Relaxed structures: Y3Au on amorphous HfO2

The learned potential PET-MAD made the oxide and the electrode by melting and quenching. DFT then relaxed the atoms toward forces of 0.1 eV/Å.

A periodic stack of oxide and electrode (Au11Hf42O84Y31), relaxed in r2SCAN:
168
Lattice="10.5 0 0 0 10.5 0 0 0 25.9338" pbc="T T T"
O 4.17 1.13 0.02
Hf 4.237 5.556 0.365
Hf 5.76 10.383 0.399
O 9.015 2.716 0.516
O 1.482 1.96 0.925
O 7.321 8.97 0.942
Hf 7.199 6.832 1.194
O 0.532 7.569 1.206
O 0.837 4.484 1.537
O 9.381 0.371 1.622
O 3.604 4.013 1.72
O 5.734 5.596 1.808
O 3.346 6.681 1.845
O 2.303 9.797 1.774
O 4.98 9.376 1.972
Hf 0.311 9.434 2.136
O 6.566 1.102 2.157
O 8.916 6.326 2.308
Hf 2.059 3.07 2.578
Hf 0.439 6.081 2.639
Hf 8.755 2.06 2.678
Hf 3.482 8.456 2.928
Hf 7.235 9.553 3.011
O 6.892 7.564 3.095
O 0.063 2.685 3.349
O 9.228 8.754 3.276
Hf 4.293 5.191 3.388
O 3.212 1.622 3.582
O 1.463 7.643 3.591
Hf 5.248 1.618 3.683
O 5.583 3.583 3.705
O 2.296 4.681 3.886
O 8.369 0.625 4.014
O 0.637 10.342 3.977
O 8.145 3.314 4.176
O 4.424 7.069 4.227
Hf 8.473 7.021 4.341
O 5.69 10.213 4.278
O 9.982 5.506 4.372
O 2.986 9.314 4.878
Hf 2.101 0.76 5.194
Hf 9.966 3.556 5.221
O 7.688 8.886 5.18
Hf 9.548 10.013 5.321
O 6.969 5.964 5.409
O 5.931 1.867 5.641
Hf 6.665 3.892 5.607
O 4.545 4.788 5.563
O 9.987 7.943 5.611
Hf 1.507 8.023 5.599
O 0.192 1.668 5.86
O 2.686 2.57 6.133
Hf 5.121 6.711 6.177
Hf 6.446 10.242 6.16
O 0.665 4.583 6.528
O 1.083 9.832 6.55
Hf 2.676 4.535 6.591
O 2.909 6.837 6.557
O 8.544 3.688 6.711
O 8.307 0.36 6.799
O 5.666 8.495 6.992
Y 4.436 1.917 7.496
Y 3.545 9.424 7.644
Y 0.961 1.416 7.969
Y 9.94 4.872 8.334
Y 7.968 1.905 8.362
Y 6.716 7.986 9.072
Y 5.508 4.381 9.286
Au 2.305 3.761 9.37
Y 3.069 6.557 9.419
Au 5.895 0.372 9.769
Y 0.635 8.779 10.072
Y 3.085 1.23 10.696
Y 10.366 2.733 11.03
Au 7.805 3.973 10.999
Y 4.634 8.934 11.634
Y 9.38 6.309 11.683
Y 8.212 10.054 11.715
Y 5.796 5.893 12.125
Au 0.811 0.133 12.159
Au 2.201 7.436 12.284
Y 2.6 4.587 12.425
Y 5.897 2.145 12.522
Y 0.096 8.345 14.129
Y 2.986 10.389 14.297
Y 10.147 1.499 14.396
Y 7.965 4.378 14.404
Au 7.504 0.412 14.478
Y 6.942 7.978 14.511
Au 5.052 4.519 14.556
Au 2.849 2.712 14.784
Y 3.495 7.051 15.195
Y 0.713 4.721 15.377
Au 9.113 6.663 16.137
Au 5.079 9.444 16.151
Y 5.752 1.828 16.449
Au 1.241 9.313 16.822
Y 8.825 9.547 16.936
Y 3.619 4.415 17.197
Y 1.855 1.534 17.25
Y 6.796 5.895 17.883
Y 0.955 6.664 18.105
Y 4.123 8.277 18.663
O 6.1 1.4 18.776
O 8.79 10.219 19.099
O 0.763 1.645 19.299
Hf 4.795 2.692 19.535
O 3.414 4.443 19.665
O 0.573 5.156 19.713
O 5.387 6.531 19.672
O 6.009 8.96 19.71
O 7.982 6.387 19.791
Hf 0.247 10.274 19.807
Hf 1.705 3.368 19.866
Hf 7.039 0.13 20.031
O 2.207 9.863 20.5
O 3.246 1.951 20.595
O 5.81 4.038 20.796
Hf 9.554 5.671 20.848
O 10.444 8.248 20.773
Hf 6.757 7.528 20.998
Hf 4.287 5.56 21.128
O 7.697 1.453 21.444
O 9.03 3.804 21.364
Hf 1.927 8.025 21.435
O 5.417 0.367 21.616
Hf 3.472 0.334 21.839
O 10.293 0.341 21.777
O 7.599 9.325 21.757
O 1.217 3.315 21.963
Hf 7.163 3.306 22.014
O 2.627 6.249 22.049
O 8.389 6.913 22.317
O 5.413 6.912 22.388
O 3.541 8.859 22.43
O 0.154 5.942 22.495
Hf 10.154 2.198 22.637
Hf 9.504 8.719 22.713
O 3.777 4.142 22.812
Hf 6.926 0.417 23.244
O 0.985 8.544 23.233
Hf 1.795 4.906 23.324
O 5.92 2.309 23.419
O 7.459 4.59 23.513
O 3.008 1.096 23.639
O 8.384 2.151 23.707
O 10.166 3.908 23.965
O 8.663 10.072 23.974
Hf 9.161 5.794 24.066
Hf 4.445 7.933 24.065
Hf 4.095 2.769 24.258
O 5.663 9.634 24.354
O 0.375 1.557 24.547
O 9.54 7.688 24.558
O 3.071 6.448 24.708
O 2.391 3.694 24.961
O 0.641 5.734 25.047
Hf 7.316 3.412 25.168
Hf 1.115 7.761 25.192
O 2.937 8.979 25.16
Hf 9.289 0.686 25.535
O 7.139 1.117 25.465
O 5.353 3.886 25.482
O 5.557 6.996 25.56
Hf 2.28 0.34 25.707
Hf 0.507 3.484 25.771
O 8.075 5.286 25.815
O 0.417 9.795 25.858

A periodic stack of oxide and electrode (Au11Hf42O84Y31), relaxed in r2SCAN:
168
Lattice="10.5 0 0 0 10.5 0 0 0 25.4275" pbc="T T T"
O 0.611 1.146 0.137
O 6.581 9.181 0.261
Hf 7.478 0.483 0.397
O 4.524 1.408 0.39
Hf 5.291 3.369 0.351
O 9.29 8.315 0.436
O 3.832 9.242 0.723
O 7.108 2.404 0.848
Hf 2.464 7.666 0.901
O 1.006 6.049 0.995
O 9.1 0.23 1.584
O 2.286 1.013 1.85
O 4.041 3.358 1.932
O 9.614 3.577 1.882
O 6.153 4.544 1.944
O 6.901 7.29 1.892
O 4.047 6.945 1.989
Hf 5.343 8.701 2.007
Hf 0.165 1.61 2.06
O 6.265 0.104 2.223
O 1.483 8.707 2.283
Hf 9.968 8.813 2.394
Hf 4.199 1.305 2.466
Hf 7.66 3.363 2.74
O 9.49 6.791 2.719
Hf 0.198 5.132 2.782
Hf 4.399 5.118 2.966
O 2.273 5.026 3.268
O 3.978 9.866 3.355
O 0.291 0.193 3.476
O 8.628 1.806 3.732
O 6.038 2.08 3.752
O 0.606 2.864 3.807
Hf 7.566 6.956 3.811
O 8.526 9.066 3.803
Hf 7.293 0.25 4.048
O 8.195 4.866 3.972
O 6.114 8.592 4.05
O 3.107 1.868 4.159
Hf 2.032 9.79 4.25
O 5.722 6.049 4.272
O 0.48 8.279 4.508
O 4.401 3.943 4.673
Hf 2.254 3.607 4.912
O 0.296 5.384 4.892
O 2.916 8.082 5.074
Hf 10.154 1.715 5.321
Hf 4.758 1.889 5.465
O 6.026 0.218 5.63
O 8.609 7.157 5.55
Hf 4.74 8.915 5.553
Hf 1.475 6.779 5.802
O 0.768 0.017 5.943
O 3.469 0.02 5.87
O 8.614 0.244 5.857
Hf 9.623 8.922 5.884
Hf 8.959 5.117 6.105
O 2.856 5.291 6.145
Hf 5.157 5.265 6.161
O 9.202 3.142 6.375
O 1.249 2.605 6.453
O 7.059 5.209 6.747
O 4.88 7.267 6.705
O 0.459 7.959 7.073
Y 2.252 0.852 7.523
Y 7.087 0.248 7.655
Au 5.187 2.87 7.911
Y 2.711 4.327 8.179
Y 9.955 3.392 8.654
Y 10.361 7.018 8.94
Y 4.773 7.551 8.865
Y 7.142 5.17 9.026
Au 7.746 8.377 9.254
Au 7.347 2.086 9.688
Au 1.603 2.047 10.073
Y 9.667 0.206 10.552
Y 4.433 2.486 10.878
Au 9.513 5.346 11.234
Y 6.423 10.02 11.314
Y 1.943 5.219 11.358
Y 2.811 9.496 11.708
Y 7.887 3.221 12.138
Y 5.413 6.066 12.135
Y 8.862 7.798 12.681
Y 1.296 1.941 12.922
Au 4.684 0.855 13.407
Au 0.596 9.549 13.557
Y 8.713 0.659 14.033
Y 10.302 4.689 14.12
Y 5.282 8.544 14.318
Y 2.058 7.15 14.494
Y 3.74 3.784 14.584
Au 6.542 2.977 14.687
Y 7.067 5.775 15.2
Y 2.665 0.017 15.545
Au 8.001 8.921 15.606
Au 1.127 2.482 15.815
Au 4.261 6.322 16.28
Y 6.06 0.611 16.394
Y 8.748 3.094 16.59
Y 9.806 7.02 16.75
Y 10.353 0.143 17.436
Y 5.511 3.739 17.695
Y 1.862 4.741 17.677
Y 6.488 7.899 17.953
O 9.438 2.058 18.44
O 6.324 10.164 18.609
Hf 2.823 1.345 18.689
Y 2.637 8.245 18.691
O 4.735 2.096 19.061
Hf 7.712 1.201 19.166
O 1.899 3.112 19.168
O 1.741 6.271 19.328
Hf 8.225 5.142 19.446
O 7.294 3.377 19.544
O 4.747 8.011 19.538
O 0.92 0.665 19.589
O 5.024 4.78 19.622
O 3.367 10.208 19.758
O 7.012 6.789 19.938
O 10.126 4.597 19.984
Hf 0.163 2.579 20.066
Hf 5.221 9.967 20.246
O 9.607 7.723 20.413
Hf 10.367 9.722 20.722
Hf 5.265 3.088 20.83
Hf 5.063 6.388 20.773
O 6.42 1.055 20.912
Hf 0.533 6.309 20.938
O 9.136 1.382 20.985
O 1.546 8.338 20.997
O 3.708 2.231 21.59
Hf 7.927 7.687 21.639
O 8.825 5.759 21.809
O 6.082 8.871 21.809
O 0.929 2.633 21.923
O 4.235 4.725 21.986
O 8.804 9.532 22.045
O 3.89 7.312 22.279
O 6.618 3.118 22.426
O 1.49 5.307 22.418
O 6.356 6.124 22.365
Hf 7.758 1.375 22.529
Hf 2.655 3.43 22.765
O 0.668 10.226 22.751
Hf 2.246 8.402 22.958
Hf 7.815 4.64 23.189
O 0.265 7.451 23.18
O 8.923 2.928 23.332
O 3.675 9.761 23.545
Hf 0.22 1.883 23.723
Hf 4.579 5.857 23.715
O 7.922 8.061 23.708
Hf 5.567 9.171 23.786
O 6.47 0.493 23.876
O 2.378 1.751 23.893
Hf 9.814 9.128 23.981
O 8.962 0.551 24.22
O 0.829 3.752 24.374
Hf 0.602 5.672 24.409
O 2.651 6.75 24.442
O 3.858 4.107 24.489
O 6.384 4.928 24.684
O 8.995 5.662 24.654
O 5.527 7.33 24.706
O 1.471 9.068 24.927
Hf 2.633 0.389 25.289
Hf 7.575 7.054 25.419

A periodic stack of oxide and electrode (Au11Hf42O84Y31), relaxed in r2SCAN:
168
Lattice="10.5 0 0 0 10.5 0 0 0 25.4886" pbc="T T T"
Hf 8.342 6.983 0.047
O 6.456 0.848 0.13
Hf 0.728 4.494 0.087
O 1.14 1.091 0.174
O 9.988 6.125 0.704
Hf 5.975 9.461 0.828
O 1.947 6.183 0.854
O 4.455 5.77 0.984
O 9.431 8.674 0.958
O 7.372 5.404 1.132
O 8.103 2.455 1.25
O 2.506 3.744 1.238
O 4.901 2.837 1.39
Hf 0.727 7.822 1.378
Hf 10.148 1.538 1.48
O 4.046 0.224 1.567
O 10.223 3.623 1.65
O 7.229 7.846 1.709
O 1.808 9.557 1.672
O 4.803 8.274 2.075
Hf 6.38 1.671 2.195
Hf 5.844 6.421 2.243
Hf 8.339 4.203 2.483
O 6.973 10.261 2.486
Hf 3.269 2.147 2.662
Hf 2.845 5.46 2.693
O 1.211 1.826 2.779
Hf 8.598 8.991 2.921
O 9.71 0.225 3.011
Hf 3.358 9.306 3.027
O 2.295 7.549 3.09
O 10.246 7.8 3.21
O 5.017 1.483 3.637
O 7.368 2.746 3.617
O 6.781 5.258 3.615
O 3.622 3.808 3.683
O 4.424 6.183 3.805
O 2.82 0.571 4.121
O 9.299 4.919 4.057
O 1.438 5.416 4.141
Hf 0.674 0.879 4.577
O 7.993 8.161 4.717
O 9.743 2.421 4.752
Hf 0.983 7.406 4.836
O 4.439 9.135 4.803
Hf 5.185 4.5 5.024
Hf 0.304 4.123 5.341
Hf 8.076 6.053 5.294
O 1.024 9.453 5.257
Hf 4.62 0.672 5.452
O 1.555 2.441 5.668
Hf 7.987 2.352 5.736
O 6.63 0.748 5.832
O 4.571 2.71 5.928
O 6.069 6.318 5.851
O 10.064 6.547 5.929
O 6.944 4.048 6.034
Hf 4.453 7.498 6
O 2.424 7.418 6.341
Y 7.714 9.455 6.586
O 4.026 5.072 6.65
Hf 2.914 3.163 7.013
O 3.378 0.858 7.116
O 1.361 4.641 7.086
Y 2.011 9.524 7.456
Y 6.325 5.397 8.01
Y 9.797 5.725 7.993
Au 5.262 8.486 8.263
Y 2.675 6.065 8.401
Y 5.049 0.894 8.732
Y 9.612 1.025 8.912
Y 7.537 8.654 10.099
Au 8.165 5.678 10.527
Y 3.664 8.809 10.568
Y 0.351 8.032 10.733
Y 7.082 2.825 10.818
Y 3.559 3.525 10.993
Y 10.492 4.062 11.13
Au 4.333 0.865 11.645
Au 2.43 6.146 11.625
Au 8.83 0.414 11.66
Y 1.312 0.758 11.865
Y 5.609 6.195 12.03
Au 5.595 3.444 13.342
Y 6.314 10.075 13.274
Y 8.898 6.204 13.528
Y 2.791 8.326 13.74
Y 8.485 2.54 13.869
Y 1.54 4.54 14.055
Au 6.458 7.553 14.549
Y 9.64 9.611 14.495
Y 3.721 1.572 14.611
Au 0.757 1.792 14.78
Y 4.713 5.398 15.404
Au 7.45 4.666 15.655
Au 7.218 10.154 16.158
Y 1.21 6.972 16.503
Y 1.47 0.122 16.942
Y 4.667 8.924 16.869
Y 6.287 2.373 17.145
Y 9.776 3.708 17.053
Y 8.022 7.197 17.115
Y 2.587 3.453 17.439
Au 3.964 1.01 17.979
Y 8.817 0.095 18.519
O 4.152 4.782 18.7
O 1.19 6.854 18.714
O 3.978 8.095 18.834
O 9.281 5.042 18.895
O 6.74 6.694 18.99
O 0.559 10.456 19.116
O 6.631 3.081 19.305
O 9.024 8.431 19.303
Hf 0.836 5.065 19.536
Hf 0.542 8.49 19.627
Hf 7.478 4.935 19.8
O 2.209 3.495 19.932
Hf 4.201 6.362 19.939
Hf 0.913 1.796 20.007
O 9.308 1.784 20.019
Hf 4.359 3.149 20.133
O 7.295 10.388 20.127
Hf 3.936 9.718 20.179
Hf 7.269 8.27 20.348
O 2.877 1.037 20.76
O 2.162 9.014 20.843
O 2.58 5.785 20.936
Hf 7.454 1.796 20.988
O 5.477 5.047 20.979
O 5.268 7.951 20.998
O 7.949 6.422 21.277
O 5.467 1.924 21.39
O 0.067 4.841 21.378
O 0.135 7.681 21.531
O 7.693 3.812 21.671
O 0.893 2.429 22.027
O 4.682 10.098 22.142
O 3.626 3.319 22.194
O 7.339 8.871 22.305
Hf 1.867 4.339 22.426
Hf 9.596 6.215 22.548
Hf 3.767 1.326 22.552
Hf 1.458 8.724 22.788
O 10.356 10.227 22.809
O 7.865 1.153 22.927
Hf 6.446 4.975 22.887
O 3.263 7.769 23.001
Hf 5.436 8.466 23.068
O 2.222 0.086 23.408
O 0.673 5.539 23.745
Hf 8.629 9.697 23.678
Hf 0.379 1.572 23.776
O 5.456 6.562 23.758
O 8.085 5.666 23.89
O 9.498 7.851 23.892
O 3.277 5.088 24.062
O 6.041 3.519 24.23
O 1.775 3.175 24.274
O 9.658 3.064 24.541
O 3.849 1.536 24.634
Hf 7.7 2.202 24.684
Hf 3.423 6.873 24.837
O 7.044 8.695 24.772
O 1.747 8.386 24.927
O 4.426 8.972 24.956
O 9.175 0.64 25.088
Hf 3.946 3.453 25.167
Hf 2.739 10.3 25.436

A periodic stack of oxide and electrode (Au11Hf42O84Y31), relaxed in r2SCAN:
168
Lattice="10.5 0 0 0 10.5 0 0 0 25.3692" pbc="T T T"
O 1.29 0.739 0.119
Hf 1.515 9.212 0.123
O 9.468 8.736 0.153
O 4.791 10.433 0.19
O 0.003 3.722 0.252
Hf 3.635 6.625 0.397
O 9.162 0.875 0.524
O 7.95 3.141 0.499
Hf 7.81 7.184 0.472
O 9.585 6.117 0.693
O 3.174 8.546 0.922
O 4.803 5.113 0.96
O 5.587 2.523 1.243
O 1.825 6.043 1.233
O 5.66 7.519 1.162
O 7.191 10.024 1.194
O 7.272 5.444 1.542
Hf 9.073 4.371 1.703
Hf 7.422 1.584 1.773
O 3.082 1.347 1.903
Hf 5.201 9.406 1.865
Hf 9.37 9.595 2.082
O 0.893 9.686 2.099
O 8.258 7.888 2.403
O 2.93 3.808 2.722
Hf 5.691 6.068 2.827
Hf 4.425 2.607 2.952
O 3.72 6.594 2.999
O 8.633 0.638 3.132
O 8.042 3.174 3.064
O 5.861 0.825 3.185
O 0.025 4.506 3.204
Hf 1.911 5.364 3.169
O 3.703 9.626 3.209
Hf 2.072 0.375 3.51
O 5.5 4.189 3.675
O 5.811 8.143 3.682
O 9.66 9.043 4.177
O 7.202 6.01 4.293
O 0.487 1.499 4.419
Hf 7.766 7.978 4.383
O 3.593 1.53 4.575
O 1.667 6.926 4.571
Hf 3.521 8.105 4.592
Hf 7.259 3.925 4.832
O 1.844 9.472 4.898
Hf 9.265 0.521 5.053
Hf 5.615 0.46 5.245
Hf 10.441 3.484 5.173
O 1.899 4.263 5.227
O 7.391 9.88 5.41
O 8.586 2.341 5.637
O 5.912 2.455 5.752
O 4.266 6.525 5.817
O 4.519 9.43 5.838
Hf 0.468 8.283 5.868
O 8.77 7.544 6.125
Hf 2.434 5.879 6.418
Y 3.439 2.686 6.542
O 10.002 10.018 6.681
O 7.23 4.7 6.782
O 0.517 6.484 6.939
O 10.11 3.971 7.101
Hf 9.053 5.768 7.15
Y 5.574 6.013 7.551
Y 7.187 2.605 7.743
Y 7.979 9.175 7.716
Y 3.831 9.41 7.892
Y 0.583 0.093 8.59
Au 3.163 4.681 8.719
Y 0.339 3.598 9.108
Y 1.326 7.187 9.05
Au 5.83 8.054 9.616
Au 8.822 1.191 9.948
Y 6.119 0.423 10.237
Y 3.265 2.129 10.192
Y 8.519 6.981 10.369
Y 4.798 5.486 10.942
Au 0.207 9.067 11.02
Y 3.436 9.089 11.319
Y 8.184 3.73 11.443
Y 0.98 5.542 12.011
Y 0.396 1.605 12.285
Y 8.361 9.816 12.716
Au 3.35 1.056 13.023
Au 3.544 6.839 13.266
Au 9.321 6.929 13.39
Y 6.143 2.174 13.684
Y 1.225 8.715 13.713
Y 6.5 6.444 13.813
Y 3.134 3.913 13.914
Y 4.636 9.488 14.695
Y 9.674 4.308 14.79
Au 1.3 6.104 15.205
Au 7.362 9.094 15.348
Y 1.78 0.923 15.665
Y 8.925 1.006 15.921
Au 4.305 2.104 15.937
Au 4.329 6.029 15.94
Y 9.816 8.026 16.38
Y 2.672 7.982 17.266
Y 5.907 4.014 17.377
Y 2.198 4.223 17.456
Y 6.195 7.602 17.544
Y 5.979 0.434 17.732
O 8.311 0.942 18.037
O 8.044 3.961 18.233
O 0.605 8.539 18.325
O 4.064 4.093 18.808
Hf 0.162 0.113 18.864
O 2.219 6.139 18.853
O 6.023 2.323 19
O 4.164 7.921 19.033
O 6.173 5.871 19.114
O 4.365 0.365 19.349
Hf 8.012 2.33 19.423
O 6.585 9.092 19.42
Hf 8.117 5.448 19.58
Hf 4.146 5.931 19.601
Hf 0.506 6.935 19.607
O 8.94 7.315 19.584
Hf 3.881 2.304 19.771
O 10.281 5.014 19.94
O 10.047 1.923 20.091
O 1.663 10.468 20.13
O 9.307 9.896 20.2
Hf 4.753 9.249 20.41
Hf 0.831 3.51 20.831
O 8.007 3.931 20.881
Hf 7.955 8.556 20.887
O 7.495 1.294 21.202
O 1.072 7.5 21.332
O 2.473 2.237 21.449
O 4.812 3.17 21.434
O 4.389 6.423 21.527
O 2.206 4.878 21.632
O 7.626 6.388 21.664
Hf 9.422 0.762 21.875
O 6.029 8.609 21.938
O 3.287 8.823 21.864
Hf 2.348 0.23 21.965
O 4.557 0.434 22.042
Hf 6.08 1.927 22.486
Hf 2.53 6.967 22.545
O 9.971 2.879 22.589
O 8.668 9.439 22.584
Hf 8.529 4.594 22.728
O 0.638 0.5 22.897
Hf 3.433 3.817 22.977
Hf 6.023 6.687 23.003
O 10.197 5.511 23.219
O 7.202 3.255 23.45
O 5.114 4.96 23.592
Hf 4.928 9.555 23.654
O 6.506 0.394 23.756
O 4.303 7.557 23.956
O 2.931 10.202 24.027
O 4.704 2.517 24.143
O 2.135 2.723 24.129
O 2.659 5.448 24.142
O 7.429 5.696 24.288
O 1.439 7.616 24.255
O 6.869 8.243 24.307
Hf 10.496 1.921 24.537
Hf 8.198 10.085 24.484
Hf 0.656 5.544 24.924
Hf 6.146 4.001 25.207
Hf 3.292 1.398 25.286

A periodic stack of oxide and electrode (Au11Hf42O84Y31), relaxed in r2SCAN:
168
Lattice="10.5 0 0 0 10.5 0 0 0 25.7141" pbc="T T T"
Hf 4.804 0.046 0.08
O 3.436 1.538 0.071
O 3.737 4.336 0.096
Hf 2.258 5.729 0.164
Hf 1.457 1.555 0.34
Hf 5.878 4.441 0.35
Hf 10.411 9.236 0.377
O 10 2.484 0.689
O 8.001 5.445 0.857
Hf 7.854 1.559 0.997
O 1.5 10.12 1.226
O 5.886 2.68 1.364
O 0.685 4.817 1.379
O 6.385 0.236 1.54
O 9.07 10.341 1.579
O 2.332 6.935 1.766
O 7.389 7.704 1.812
O 4.151 9.636 1.801
O 10.243 7.898 1.949
O 1.566 2.374 2.191
O 5.807 5.058 2.36
O 8.239 2.817 2.556
Hf 10.219 3.324 2.667
Hf 2.475 9.15 2.824
Hf 7.596 5.824 2.887
Hf 8.615 8.857 2.951
O 9.518 5.199 3.147
Hf 0.866 6.169 3.097
O 4.318 1.614 3.161
Hf 5.455 10.471 3.341
Hf 5.842 3.192 3.362
O 1.804 0.288 3.803
Hf 2.65 2.411 3.889
O 1.529 4.331 3.954
O 1.606 7.796 4.142
O 7.172 9.718 4.061
O 8.081 7.209 4.293
O 4.077 9.225 4.283
O 6.539 1.659 4.472
O 10.244 2.492 4.511
O 4.204 3.689 4.526
O 7.231 4.549 4.601
O 9.835 9.335 4.586
Hf 0.264 0.603 5.134
O 0.091 5.997 5.366
O 4.964 6.326 5.698
O 1.913 2.039 5.763
Hf 8.554 5.823 5.847
Hf 7.697 2.49 5.993
Hf 0.771 3.99 5.989
Hf 0.61 7.984 6.034
Hf 4.243 8.094 5.987
Hf 7.91 9.373 6.024
O 8.911 0.752 6.193
O 9.164 3.936 6.445
Hf 4.52 4.569 6.37
O 6.049 8.839 6.469
O 1.109 9.96 6.509
O 9.052 7.785 6.617
O 2.424 7.562 6.737
O 6.071 3.361 6.794
O 2.534 4.487 6.799
Y 2.405 0.844 7.663
Y 8.849 0.7 8.542
Y 5.715 9.542 8.57
Y 9.22 4.103 8.827
Y 8.916 7.573 8.842
Y 5.946 2.599 8.873
Y 2.501 7.779 8.915
Y 2.577 4.161 9.064
Au 0.746 1.955 9.759
Y 5.723 6.091 9.96
Y 0.256 9.629 10.99
Y 3.351 0.877 11.092
Au 8.025 4.811 11.314
Y 0.641 5.907 11.476
Au 3.417 5.229 11.63
Y 6.66 10.22 11.784
Y 9.211 2.142 12.055
Y 3.613 8.073 12.317
Y 8.231 7.489 12.393
Y 5.664 3.365 12.53
Au 5.823 6.156 13.114
Au 1.278 0.295 13.315
Y 1.882 3.141 13.264
Au 8.917 10.017 13.753
Y 9.351 4.806 14.174
Y 0.632 8.174 14.753
Y 3.291 5.702 14.907
Y 6.807 1.103 15.069
Au 4.289 2.778 15.103
Y 3.464 10.466 15.088
Y 5.83 8.127 15.182
Au 8.428 7.176 15.549
Y 10.102 1.798 15.563
Y 6.458 4.481 16.102
Au 0.95 4.721 16.273
Au 1.36 10.283 16.977
Y 2.465 2.6 17.363
Y 9.044 9.478 17.4
Au 7.997 1.799 17.686
Y 9.29 5.627 17.953
O 7.015 5.09 18.081
Y 5.528 0.382 18.374
Y 2.381 6.78 18.486
Hf 6.359 7.094 18.591
O 8.395 7.722 18.9
O 4.423 6.958 19.292
O 5.981 8.983 19.421
O 2.385 2.028 19.475
O 0.268 6.631 19.521
Hf 1.798 0.018 19.688
Hf 6.947 3.753 19.717
O 10.131 9.938 19.744
O 9.069 4.383 19.795
O 2.417 8.596 19.81
O 4.916 3.657 19.924
O 6.386 1.463 20.206
O 4.016 0.027 20.304
O 6.772 5.955 20.319
O 2.408 5.304 20.366
Hf 8.358 0.598 20.492
Hf 9.616 8.125 20.52
Hf 4.354 8.489 20.597
Hf 3.171 3.386 20.751
Hf 0.162 5.002 20.784
O 9.523 1.684 21.489
O 1.093 3.344 21.514
O 8.236 9.278 21.543
O 9.046 6.44 21.735
Hf 5.204 0.831 21.79
O 1.507 0.383 21.944
O 7.214 3.834 21.917
O 4.977 6.677 22.129
O 3.674 1.998 22.219
Hf 7.028 5.873 22.201
Hf 2.922 6.108 22.266
O 3.095 8.252 22.327
O 0.224 8.492 22.307
O 7.226 0.915 22.364
O 0.938 5.981 22.402
O 5.46 9.417 22.391
O 3.43 4.317 22.709
Hf 0.474 1.998 22.796
Hf 1.733 9.417 23.333
O 6.937 7.582 23.4
Hf 7.439 9.666 23.471
Hf 7.393 2.583 23.585
Hf 10.117 6.953 23.57
O 9.442 3.151 23.72
Hf 4.78 7.89 23.876
O 5.339 1.293 24.033
Hf 3.861 2.867 24.136
O 5.717 3.817 24.084
O 8.473 5.788 24.2
O 3.163 6.593 24.292
O 1.701 2.746 24.37
O 0.575 0.29 24.575
O 3.546 9.461 24.568
O 8.889 8.541 24.73
O 7.952 0.78 24.758
O 0.497 5.561 24.793
O 0.95 8.1 24.779
O 6.126 9.095 25.061
O 5.622 6.443 25.34
Hf 9.523 4.322 25.415
O 7.653 3.286 25.495
Hf 7.43 7.197 25.516
